Relaxed surfaces of AcOs2B2 (Fddd)

Miller indices refer to the conventional cell with roughly a = 6.6 Å, b = 9.4 Å, c = 10.4 Å. A slab's termination, or an adsorbate's site, needn't be the most stable one. Unless it was free, the lattice is the bulk crystal's, which may come from another functional.

A (111) slab with H added as an adsorbate (4 Ac, 8 B, 1 H and 8 Os atoms), relaxed in RPBE with the first 11 atoms held:
21
Lattice="5.7694 0 0 -1.8865 5.8861 0 0 0 24.2119" pbc="T T F"
Ac 4.371 1.177 6.647
B 2.923 3.631 7.254
Os 1.489 2.142 7.365
B 1.99 0.334 8.257
Os -1.295 4.546 8.296
Os 1.566 4.693 8.459
B 0.081 3 8.721
Os 0.439 1.104 9.725
B 3.039 5.297 9.887
Ac 3.338 2.26 10.276
Ac 0.435 4.534 11.436
B 0.746 1.476 11.831
Os 3.328 5.661 12.005
B 3.736 3.794 13.006
Os 2.259 2.095 13.234
Os -0.653 2.253 13.397
B 3.733 0.562 13.503
B 0.904 3.164 14.44
Os 2.322 4.641 14.418
Ac -0.527 5.673 15.09
H 2.323 5.194 16.033

A (111) slab with N added as an adsorbate (4 Ac, 8 B, 1 N and 8 Os atoms), relaxed in RPBE with the first 11 atoms held:
21
Lattice="5.7694 0 0 -1.8865 5.8861 0 0 0 24.2119" pbc="T T F"
Ac 4.371 1.177 6.647
B 2.923 3.631 7.254
Os 1.489 2.142 7.365
B 1.99 0.334 8.257
Os -1.295 4.546 8.296
Os 1.566 4.693 8.459
B 0.081 3 8.721
Os 0.439 1.104 9.725
B 3.039 5.297 9.887
Ac 3.338 2.26 10.276
Ac 0.435 4.534 11.436
B 0.772 1.448 11.828
Os 3.344 5.626 12.033
B 3.736 3.752 12.997
Os 2.292 2.089 13.245
B 3.785 0.525 13.449
Os -0.611 2.234 13.361
B 0.884 3.169 14.379
Os 2.409 4.606 14.503
Ac -0.395 5.843 15.264
N 3.102 5.011 16.058

A (111) slab with N added as an adsorbate (4 Ac, 8 B, 1 N and 8 Os atoms), relaxed in RPBE with the first 11 atoms held:
21
Lattice="5.7694 0 0 -1.8865 5.8861 0 0 0 24.2119" pbc="T T F"
Ac 4.371 1.177 6.647
B 2.923 3.631 7.254
Os 1.489 2.142 7.365
B 1.99 0.334 8.257
Os -1.295 4.546 8.296
Os 1.566 4.693 8.459
B 0.081 3 8.721
Os 0.439 1.104 9.725
B 3.039 5.297 9.887
Ac 3.338 2.26 10.276
Ac 0.435 4.534 11.436
B 0.719 1.497 11.837
Os 3.331 5.669 11.972
B 3.678 3.802 13.006
Os 2.191 2.094 13.277
B 3.669 0.559 13.44
Os 5.049 2.225 13.368
Os 2.289 4.669 14.359
B 0.73 3 14.653
Ac -0.688 5.707 15.145
N 1.051 3.914 15.706

A (111) slab (4 Ac, 8 B and 8 Os atoms), relaxed in RPBE with the first 11 atoms held:
20
Lattice="5.7694 0 0 -1.8865 5.8861 0 0 0 24.2119" pbc="T T F"
Ac 4.371 1.177 6.647
B 2.923 3.631 7.254
Os 1.489 2.142 7.365
B 1.99 0.334 8.257
Os -1.295 4.546 8.296
Os 1.566 4.693 8.459
B 0.081 3 8.721
Os 0.439 1.104 9.725
B 3.039 5.297 9.887
Ac 3.338 2.26 10.276
Ac 0.435 4.534 11.436
B 0.73 1.498 11.826
Os 3.333 5.691 11.985
B 3.693 3.798 12.994
Os 2.207 2.106 13.25
B 3.665 0.575 13.445
Os -0.702 2.249 13.415
Os 2.282 4.658 14.344
B 0.848 3.171 14.455
Ac -0.599 5.63 15.06
